Relaxed structures from a DFT study of atomic N adsorbed on Ir(111) precovered with 13.6 F per nm²

They can include metastable forms and reference structures, such as a clean host or a free molecule. Learned potentials proposed many of the starting structures, and made any amorphous part.

A slab (F14Ir96N), relaxed in rev-vdW-DF2 with the first 64 atoms held:
111
Lattice="10.9144 0 0 -5.4572 9.4522 0 0 0 27.5" pbc="T T F"
Ir 1.364 0.788 6
Ir 4.093 0.788 6
Ir 6.822 0.788 6
Ir 9.55 0.788 6
Ir 0 3.151 6
Ir 2.729 3.151 6
Ir 5.457 3.151 6
Ir 8.186 3.151 6
Ir -1.364 5.514 6
Ir 1.364 5.514 6
Ir 4.093 5.514 6
Ir 6.822 5.514 6
Ir -2.729 7.877 6
Ir 0 7.877 6
Ir 2.729 7.877 6
Ir 5.457 7.877 6
Ir 0 0 8.228
Ir 2.729 0 8.228
Ir 5.457 0 8.228
Ir 8.186 0 8.228
Ir -1.364 2.363 8.228
Ir 1.364 2.363 8.228
Ir 4.093 2.363 8.228
Ir 6.822 2.363 8.228
Ir -2.729 4.726 8.228
Ir 0 4.726 8.228
Ir 2.729 4.726 8.228
Ir 5.457 4.726 8.228
Ir -4.093 7.089 8.228
Ir -1.364 7.089 8.228
Ir 1.364 7.089 8.228
Ir 4.093 7.089 8.228
Ir 0 1.575 10.456
Ir 2.729 1.575 10.456
Ir 5.457 1.575 10.456
Ir 8.186 1.575 10.456
Ir -1.364 3.938 10.456
Ir 1.364 3.938 10.456
Ir 4.093 3.938 10.456
Ir 6.822 3.938 10.456
Ir -2.729 6.301 10.456
Ir 0 6.301 10.456
Ir 2.729 6.301 10.456
Ir 5.457 6.301 10.456
Ir -4.093 8.665 10.456
Ir -1.364 8.665 10.456
Ir 1.364 8.665 10.456
Ir 4.093 8.665 10.456
Ir 1.364 0.788 12.684
Ir 4.093 0.788 12.684
Ir 6.822 0.788 12.684
Ir 9.55 0.788 12.684
Ir 0 3.151 12.684
Ir 2.729 3.151 12.684
Ir 5.457 3.151 12.684
Ir 8.186 3.151 12.684
Ir -1.364 5.514 12.684
Ir 1.364 5.514 12.684
Ir 4.093 5.514 12.684
Ir 6.822 5.514 12.684
Ir -2.729 7.877 12.684
Ir 0 7.877 12.684
Ir 2.729 7.877 12.684
Ir 5.457 7.877 12.684
Ir -0.004 0.018 14.91
Ir 2.733 0.017 14.864
Ir 5.472 0.016 14.914
Ir -1.363 2.363 14.944
Ir 6.832 2.362 14.946
Ir -2.721 4.713 14.937
Ir 0.009 4.719 14.945
Ir 2.735 4.72 14.945
Ir 5.46 4.722 14.944
Ir -4.083 7.072 14.913
Ir -1.357 7.072 14.911
Ir 1.372 7.089 14.935
Ir 4.101 7.09 14.939
Ir 2.734 9.449 14.946
Ir 1.375 2.357 14.961
Ir 4.097 2.354 14.964
Ir -0.007 1.576 17.099
Ir 5.483 1.578 17.108
Ir 8.196 1.567 17.098
Ir -1.356 3.936 17.096
Ir 1.368 3.946 17.093
Ir 4.106 3.947 17.091
Ir 6.831 3.938 17.092
Ir -2.718 6.282 17.087
Ir 0.003 6.314 17.096
Ir 2.735 6.312 17.087
Ir 5.476 6.318 17.095
Ir -4.128 8.624 17.07
Ir -1.304 8.617 17.067
Ir 1.35 8.663 17.098
Ir 4.126 8.663 17.095
Ir 2.739 1.608 17.243
N -2.71 9.218 18.164
F 0.017 1.541 18.996
F 5.471 1.544 19.003
F 8.202 1.567 18.988
F -1.359 3.934 18.986
F 6.843 3.938 18.982
F 1.33 4.018 18.979
F 4.154 4.021 18.977
F -0.006 6.324 18.995
F 2.742 6.316 18.976
F 5.496 6.331 18.992
F -2.713 6.357 18.989
F 1.364 8.661 18.996
F 4.126 8.661 18.993
F 2.744 1.961 19.134

A slab (F14Ir96N), relaxed in rev-vdW-DF2 with the first 64 atoms held:
111
Lattice="10.9144 0 0 -5.4572 9.4522 0 0 0 27.5" pbc="T T F"
Ir 1.364 0.788 6
Ir 4.093 0.788 6
Ir 6.822 0.788 6
Ir 9.55 0.788 6
Ir 0 3.151 6
Ir 2.729 3.151 6
Ir 5.457 3.151 6
Ir 8.186 3.151 6
Ir -1.364 5.514 6
Ir 1.364 5.514 6
Ir 4.093 5.514 6
Ir 6.822 5.514 6
Ir -2.729 7.877 6
Ir 0 7.877 6
Ir 2.729 7.877 6
Ir 5.457 7.877 6
Ir 0 0 8.228
Ir 2.729 0 8.228
Ir 5.457 0 8.228
Ir 8.186 0 8.228
Ir -1.364 2.363 8.228
Ir 1.364 2.363 8.228
Ir 4.093 2.363 8.228
Ir 6.822 2.363 8.228
Ir -2.729 4.726 8.228
Ir 0 4.726 8.228
Ir 2.729 4.726 8.228
Ir 5.457 4.726 8.228
Ir -4.093 7.089 8.228
Ir -1.364 7.089 8.228
Ir 1.364 7.089 8.228
Ir 4.093 7.089 8.228
Ir 0 1.575 10.456
Ir 2.729 1.575 10.456
Ir 5.457 1.575 10.456
Ir 8.186 1.575 10.456
Ir -1.364 3.938 10.456
Ir 1.364 3.938 10.456
Ir 4.093 3.938 10.456
Ir 6.822 3.938 10.456
Ir -2.729 6.301 10.456
Ir 0 6.301 10.456
Ir 2.729 6.301 10.456
Ir 5.457 6.301 10.456
Ir -4.093 8.665 10.456
Ir -1.364 8.665 10.456
Ir 1.364 8.665 10.456
Ir 4.093 8.665 10.456
Ir 1.364 0.788 12.684
Ir 4.093 0.788 12.684
Ir 6.822 0.788 12.684
Ir 9.55 0.788 12.684
Ir 0 3.151 12.684
Ir 2.729 3.151 12.684
Ir 5.457 3.151 12.684
Ir 8.186 3.151 12.684
Ir -1.364 5.514 12.684
Ir 1.364 5.514 12.684
Ir 4.093 5.514 12.684
Ir 6.822 5.514 12.684
Ir -2.729 7.877 12.684
Ir 0 7.877 12.684
Ir 2.729 7.877 12.684
Ir 5.457 7.877 12.684
Ir 0.014 0 14.937
Ir 8.205 -0.001 14.913
Ir -1.36 2.362 14.944
Ir 1.369 2.354 14.946
Ir 4.098 2.36 14.946
Ir 6.824 2.356 14.939
Ir -2.721 4.723 14.946
Ir 2.721 4.704 14.914
Ir 5.46 4.719 14.935
Ir -4.083 7.084 14.945
Ir 1.351 7.076 14.864
Ir 4.111 7.091 14.911
Ir -0.019 9.446 14.91
Ir -2.729 9.45 14.945
Ir 0.009 4.727 14.964
Ir -1.355 7.082 14.961
Ir 5.473 1.547 17.095
Ir 0.003 1.566 17.092
Ir 2.739 1.569 17.098
Ir 8.18 1.55 17.095
Ir -1.367 3.922 17.091
Ir 1.374 3.914 17.108
Ir 6.814 3.926 17.087
Ir 4.085 3.951 17.098
Ir -2.735 6.294 17.093
Ir 2.798 6.272 17.066
Ir 5.445 6.292 17.096
Ir -4.088 8.657 17.096
Ir -1.37 8.669 17.1
Ir 1.38 8.714 17.07
Ir 4.113 8.664 17.087
Ir -0.024 6.276 17.244
N 1.575 7.189 18.164
F 5.475 1.548 18.993
F 8.178 1.527 18.992
F 0.009 1.556 18.983
F 2.742 1.565 18.988
F -1.407 3.843 18.977
F 1.397 3.942 19.003
F 4.094 3.941 18.996
F 6.813 3.92 18.976
F -2.818 6.291 18.979
F 5.43 6.295 18.994
F 4.05 8.621 18.989
F -4.089 8.66 18.986
F -1.327 8.666 18.997
F -0.328 6.095 19.135

A slab (F14Ir96N), relaxed in rev-vdW-DF2 with the first 64 atoms held:
111
Lattice="10.9144 0 0 -5.4572 9.4522 0 0 0 27.5" pbc="T T F"
Ir 1.364 0.788 6
Ir 4.093 0.788 6
Ir 6.822 0.788 6
Ir 9.55 0.788 6
Ir 0 3.151 6
Ir 2.729 3.151 6
Ir 5.457 3.151 6
Ir 8.186 3.151 6
Ir -1.364 5.514 6
Ir 1.364 5.514 6
Ir 4.093 5.514 6
Ir 6.822 5.514 6
Ir -2.729 7.877 6
Ir 0 7.877 6
Ir 2.729 7.877 6
Ir 5.457 7.877 6
Ir 0 0 8.228
Ir 2.729 0 8.228
Ir 5.457 0 8.228
Ir 8.186 0 8.228
Ir -1.364 2.363 8.228
Ir 1.364 2.363 8.228
Ir 4.093 2.363 8.228
Ir 6.822 2.363 8.228
Ir -2.729 4.726 8.228
Ir 0 4.726 8.228
Ir 2.729 4.726 8.228
Ir 5.457 4.726 8.228
Ir -4.093 7.089 8.228
Ir -1.364 7.089 8.228
Ir 1.364 7.089 8.228
Ir 4.093 7.089 8.228
Ir 0 1.575 10.456
Ir 2.729 1.575 10.456
Ir 5.457 1.575 10.456
Ir 8.186 1.575 10.456
Ir -1.364 3.938 10.456
Ir 1.364 3.938 10.456
Ir 4.093 3.938 10.456
Ir 6.822 3.938 10.456
Ir -2.729 6.301 10.456
Ir 0 6.301 10.456
Ir 2.729 6.301 10.456
Ir 5.457 6.301 10.456
Ir -4.093 8.665 10.456
Ir -1.364 8.665 10.456
Ir 1.364 8.665 10.456
Ir 4.093 8.665 10.456
Ir 1.364 0.788 12.684
Ir 4.093 0.788 12.684
Ir 6.822 0.788 12.684
Ir 9.55 0.788 12.684
Ir 0 3.151 12.684
Ir 2.729 3.151 12.684
Ir 5.457 3.151 12.684
Ir 8.186 3.151 12.684
Ir -1.364 5.514 12.684
Ir 1.364 5.514 12.684
Ir 4.093 5.514 12.684
Ir 6.822 5.514 12.684
Ir -2.729 7.877 12.684
Ir 0 7.877 12.684
Ir 2.729 7.877 12.684
Ir 5.457 7.877 12.684
Ir 1.356 2.37 14.91
Ir 4.11 2.371 14.912
Ir 6.83 2.359 14.942
Ir 9.55 2.359 14.942
Ir -2.724 4.725 14.946
Ir 0.01 4.732 14.946
Ir 2.736 4.735 14.924
Ir 5.457 4.731 14.945
Ir -1.355 7.085 14.943
Ir 1.373 7.083 14.928
Ir 4.087 7.079 14.929
Ir 6.82 7.084 14.944
Ir -5.453 9.444 14.94
Ir -2.726 9.432 14.912
Ir 0.004 9.446 14.937
Ir 2.734 9.442 14.948
Ir 2.734 1.575 17.031
Ir 0.028 1.572 17.086
Ir 5.444 1.573 17.083
Ir 8.192 1.571 17.09
Ir -1.353 3.933 17.09
Ir 1.379 3.917 17.089
Ir 4.094 3.917 17.098
Ir 6.825 3.933 17.094
Ir -2.721 6.299 17.09
Ir 0.005 6.298 17.099
Ir 5.466 6.294 17.098
Ir -4.078 8.677 17.091
Ir -1.371 8.68 17.088
Ir 1.365 8.665 17.095
Ir 4.1 8.665 17.095
Ir 2.736 6.293 17.352
F 0.06 1.57 18.984
F 5.417 1.569 18.982
F 8.195 1.57 18.98
F -1.348 3.928 18.98
F 1.397 3.881 18.998
F 4.083 3.881 19.006
F 6.83 3.928 18.983
F -2.716 6.301 18.981
F -0.001 6.299 18.999
N 2.742 6.292 19.018
F 5.477 6.298 18.999
F -4.054 8.702 18.988
F -1.384 8.705 18.985
F 1.359 8.671 18.996
F 4.114 8.669 18.996
